Relaxed structures: Ia-3 Lu2O3(110) on Ama2 Sr2SnS4(010)

2 cells of Lu2O3(110) on 2 of Sr2SnS4(010), with [001] along [100]; the film is strained by +0.5% and −2.4% in the plane and +1.1% along its normal. The learned potential PET-MAD placed the film on the substrate, for up to three pairs of terminations. DFT then relaxed up to 6 Å on each side of the interface, with the rest of the substrate held and the rest of the film rigid, and the same atoms of each slab alone.

The strained slab of Ia-3 Lu2O3(110) alone (80 Lu and 120 O atoms), relaxed in r2SCAN+rVV10:
200
Lattice="0 9.9942 0 -14.5495 0 0 0 0 30.24" pbc="T T F"
O -10.383 4.253 6.71
O -3.108 9.25 6.71
O -6.97 4.408 6.776
O -14.245 9.405 6.776
Lu -5.387 3.012 6.914
Lu -12.662 8.009 6.914
O -3.384 2.237 6.997
O -13.991 3.653 6.956
O -10.658 7.234 6.997
O -6.716 8.65 6.956
Lu -8.711 3.024 7.088
Lu -1.416 3.061 7.145
Lu -1.436 8.021 7.088
Lu -8.691 8.058 7.145
O -10.319 1.587 7.274
O -6.899 1.719 7.329
Lu -12 3.021 7.283
O -3.044 6.584 7.274
O -14.174 6.716 7.329
Lu -4.725 8.018 7.283
Lu -3.025 0.551 8.402
Lu -10.3 5.548 8.402
Lu -6.835 0.139 8.73
O -1.136 1.723 8.683
O -4.999 3.945 8.697
O -1.625 4.423 8.665
Lu -14.11 5.136 8.73
O -8.411 6.72 8.683
O -12.274 8.943 8.697
O -8.9 9.42 8.665
Lu -14.146 0.192 8.78
Lu -6.872 5.189 8.78
O -12.616 1.689 8.932
O -12.069 4.412 8.923
O -5.342 6.686 8.932
O -4.794 9.41 8.923
Lu -10.749 0.525 9.042
O -8.767 3.982 8.954
Lu -3.474 5.522 9.042
O -1.492 8.979 8.954
O -6.784 1.675 10.301
O -14.059 6.672 10.301
O -3.384 1.552 10.38
Lu -1.659 2.985 10.418
O -10.659 6.549 10.38
Lu -8.934 7.982 10.419
O -10.344 2.037 10.559
Lu -12.313 2.997 10.639
Lu -5.054 2.983 10.647
O -3.069 7.034 10.559
Lu -12.329 7.98 10.647
Lu -5.038 7.994 10.639
O -14.281 3.938 10.695
O -7.006 8.935 10.695
Lu -8.44 2.997 10.865
O -3.298 4.281 10.949
O -6.723 4.431 10.856
Lu -1.166 7.995 10.865
O -10.573 9.279 10.949
O -13.998 9.428 10.856
Lu -6.628 0.491 12.205
Lu -13.902 5.488 12.205
O -12.546 1.556 12.296
O -1.315 2.035 12.304
O -5.271 6.553 12.296
O -8.59 7.033 12.304
O -11.996 4.282 12.366
O -4.722 9.28 12.366
Lu -10.498 0.819 12.45
Lu -3.226 0.831 12.453
O -9.01 4.285 12.541
Lu -10.501 5.828 12.453
Lu -3.223 5.816 12.45
O -1.735 9.282 12.541
O -8.448 1.556 12.605
O -5.139 2.045 12.597
O -1.173 6.554 12.605
O -12.413 7.042 12.597
Lu -14.372 0.483 12.697
Lu -7.097 5.48 12.697
Lu -12.551 2.992 14.038
O -3.163 4.283 13.964
O -14.294 4.427 14.049
Lu -5.277 7.989 14.038
O -10.438 9.28 13.964
O -7.019 9.424 14.049
O -6.712 3.94 14.205
O -13.987 8.937 14.205
Lu -8.682 2.984 14.282
Lu -1.41 2.988 14.28
Lu -8.684 7.985 14.28
Lu -1.408 7.981 14.282
O -10.658 2.033 14.36
O -3.383 7.03 14.36
O -3.072 1.546 14.512
Lu -4.817 2.98 14.525
O -10.347 6.543 14.512
Lu -12.091 7.977 14.525
O -14.21 1.689 14.596
O -6.935 6.686 14.596
Lu -10.27 0.49 15.864
Lu -2.995 5.487 15.864
O -8.358 1.684 16.022
O -12.23 3.93 15.966
O -8.918 4.414 15.957
O -1.083 6.681 16.022
O -4.955 8.927 15.966
O -1.643 9.411 15.957
Lu -6.867 0.143 16.11
Lu -14.144 0.159 16.113
Lu -14.141 5.14 16.11
Lu -6.869 5.156 16.113
O -5.374 1.69 16.198
O -12.648 6.687 16.198
O -1.504 3.934 16.258
O -4.82 4.417 16.265
O -8.778 8.932 16.258
O -12.095 9.414 16.265
Lu -3.463 0.487 16.357
Lu -10.738 5.484 16.357
O -14.073 1.697 17.623
O -6.798 6.694 17.623
O -10.646 1.544 17.713
Lu -8.909 2.976 17.698
O -3.371 6.541 17.713
Lu -1.634 7.973 17.698
O -3.076 2.026 17.863
Lu -12.319 2.986 17.941
Lu -5.046 2.989 17.941
O -10.351 7.023 17.863
Lu -12.321 7.986 17.941
Lu -5.044 7.983 17.941
O -7.019 3.95 18.02
O -14.293 8.947 18.02
Lu -1.182 2.997 18.184
O -13.992 4.426 18.169
Lu -8.456 7.994 18.184
O -6.717 9.423 18.169
O -10.567 4.276 18.258
O -3.293 9.274 18.258
Lu -13.903 0.51 19.552
O -5.273 1.529 19.617
O -8.579 2.035 19.632
Lu -6.629 5.507 19.552
O -12.548 6.526 19.617
O -1.304 7.032 19.632
O -4.723 4.283 19.702
O -11.998 9.28 19.702
Lu -10.507 0.836 19.772
Lu -3.208 0.81 19.792
Lu -10.482 5.807 19.792
Lu -3.232 5.833 19.772
O -1.178 1.573 19.942
O -1.73 4.286 19.865
O -8.453 6.57 19.942
O -9.005 9.283 19.865
Lu -7.114 0.47 20.006
O -12.41 2.084 19.969
Lu -14.389 5.467 20.006
O -5.135 7.082 19.969
O -10.386 4.258 21.332
O -3.111 9.256 21.332
Lu -5.256 2.966 21.387
O -7.015 4.396 21.362
Lu -12.531 7.963 21.387
O -14.29 9.393 21.362
O -14.009 3.943 21.592
O -6.734 8.94 21.592
O -3.382 1.997 21.689
Lu -8.677 2.943 21.685
Lu -1.463 2.989 21.747
O -10.657 6.994 21.689
Lu -1.402 7.941 21.685
Lu -8.737 7.986 21.747
O -10.365 1.478 21.849
O -3.09 6.475 21.849
O -6.92 1.664 21.966
Lu -12.1 2.975 22.002
O -14.195 6.661 21.966
Lu -4.825 7.972 22.002
Lu -2.905 0.389 23.165
O -1.092 1.567 23.229
Lu -10.179 5.386 23.165
O -8.367 6.565 23.229
Lu -6.853 0.129 23.329
O -4.964 3.879 23.302
Lu -14.128 5.126 23.329
O -12.239 8.876 23.302
Lu -14.154 0.104 23.367
O -1.594 4.508 23.438
Lu -6.88 5.101 23.367
O -8.869 9.505 23.438
O -12.565 1.598 23.543
O -5.29 6.595 23.543
Lu -10.836 0.355 23.553
O -8.7 3.855 23.616
O -12.122 4.633 23.59
Lu -3.562 5.352 23.553
O -1.425 8.852 23.616
O -4.847 9.63 23.59
